Relaxed crystal structures

Eu2RhH6 (Fm-3m), relaxed in r2SCAN:
{"group": "Fm-3m", "cell": {"a": 7.472}, "sites": [["Eu", "8c", 0.25, 0.25, 0.25], ["Rh", "4a", 0, 0, 0], ["H", "24e", 0.229, 0, 0]]}

NbRhSb (Pnma), relaxed in r2SCAN:
{"group": "Pnma", "cell": {"a": 6.511, "b": 4.266, "c": 7.692}, "sites": [["Nb", "4c", 0.0293, 0.25, 0.694], ["Rh", "4c", 0.1446, 0.25, 0.0588], ["Sb", "4c", 0.7491, 0.25, 0.1162]]}

Mg3MnRh4 (Pmmm), relaxed in r2SCAN:
{"group": "Pmmm", "cell": {"a": 3.071, "b": 4.341, "c": 8.68}, "sites": [["Mg", "1a", 0, 0, 0], ["Mg", "2r", 0, 0.5, 0.2504], ["Mn", "1c", 0, 0, 0.5], ["Rh", "1f", 0.5, 0.5, 0], ["Rh", "1h", 0.5, 0.5, 0.5], ["Rh", "2s", 0.5, 0, 0.2585]]}

Mg3MnRh4 (Im-3m), relaxed in r2SCAN:
{"group": "Im-3m", "cell": {"a": 6.13}, "sites": [["Mn", "2a", 0, 0, 0], ["Mg", "6b", 0, 0.5, 0.5], ["Rh", "8c", 0.25, 0.25, 0.25]]}

EuRhIn2 (Cmcm), relaxed in r2SCAN:
{"group": "Cmcm", "cell": {"a": 4.379, "b": 10.414, "c": 8.023}, "sites": [["Eu", "4c", 0, 0.0625, 0.25], ["Rh", "4c", 0, 0.7848, 0.25], ["In", "8f", 0, 0.3494, 0.052]]}

Mg3Rh4Al (Im-3m), relaxed in r2SCAN:
{"group": "Im-3m", "cell": {"a": 6.106}, "sites": [["Al", "2a", 0, 0, 0], ["Mg", "6b", 0, 0.5, 0.5], ["Rh", "8c", 0.25, 0.25, 0.25]]}
